Relaxed crystal structures

Cs2NaAlP2 (Ibam), relaxed in r2SCAN+rVV10:
{"group": "Ibam", "cell": {"a": 6.694, "b": 15.993, "c": 6.359}, "sites": [["Cs", "8j", 0.2258, 0.1763, 0], ["Na", "4a", 0, 0, 0.25], ["Al", "4b", 0.5, 0, 0.25], ["P", "8j", 0.1971, 0.419, 0]]}
